Crystal record: LiY3S3TeSe (P-6)

LiY3S3TeSe was built from LiY3S3Se2 (P-62m; itself a randomly generated crystal) by replacing 50% of the Se by Te in an ordered pattern.

Structure relaxed by PBEsol in the program GPAW. Also run on that structure: the hybrid HSE06 (VASP). Relaxed separately: the machine-learned potential MACE-MPA-0 and SCAN (VASP).

Computing times, on virtual CPUs of a shared server
Method | k-points | One run
PBEsol (GPAW) | 3×3×6 | 2.7 min on 2 CPUs
SCAN (VASP) | 3×3×6 | not given
HSE06 (VASP) | 2×2×3 | not given
MACE-MPA-0 | n/a | under 1 s on 1 CPU
One run is the wall time to compute the 9-atom cell from scratch, at fixed geometry with those k-points, plus any analysis of its bands, orbitals and charges, which differs between methods.

Spin-orbit coupling is left out of the properties listed below, though the crystal holds Te. The formation energy's elemental references include the S8 molecule.

data_LiY3S3TeSe
_symmetry_space_group_name_H-M 'P-6'
_symmetry_Int_Tables_number 174
_cell_length_a 9.308
_cell_length_b 9.308
_cell_length_c 4.254
_cell_angle_alpha 90
_cell_angle_beta 90
_cell_angle_gamma 120
loop_
_atom_site_label
_atom_site_fract_x
_atom_site_fract_y
_atom_site_fract_z
Li1 0 0 0.5
S1 0.0302 0.2628 0.5
Te1 0.6667 0.3333 0
Se1 0.3333 0.6667 0
Y1 0.0163 0.4041 0

Li has 3 S at 2.32 Å; Y has 2 S at 2.54, 1 Se at 2.73 and 1 Te at 2.98 Å.

At 0 K, PBEsol finds almost no stiffness against one strain, though PBEsol in the program VASP finds no imaginary vibration at the zone centre.

Property | PBEsol | HSE06 | MACE-MPA-0 | SCAN
Band gap (eV) | 1.57 | 2.43 | n/a | 1.92
Formation energy (eV/atom) | −1.392 | n/a | −1.433 | −1.651
Volume per atom (Å³) | 35.47 | n/a | 37.34 | 36.35
Harmonic-mean hole mass (m_e) | 0.77 | n/a | n/a | n/a

In PBEsol the gap is direct; the valence edge is mainly Te p; the conduction edge is mainly Y d and Y s.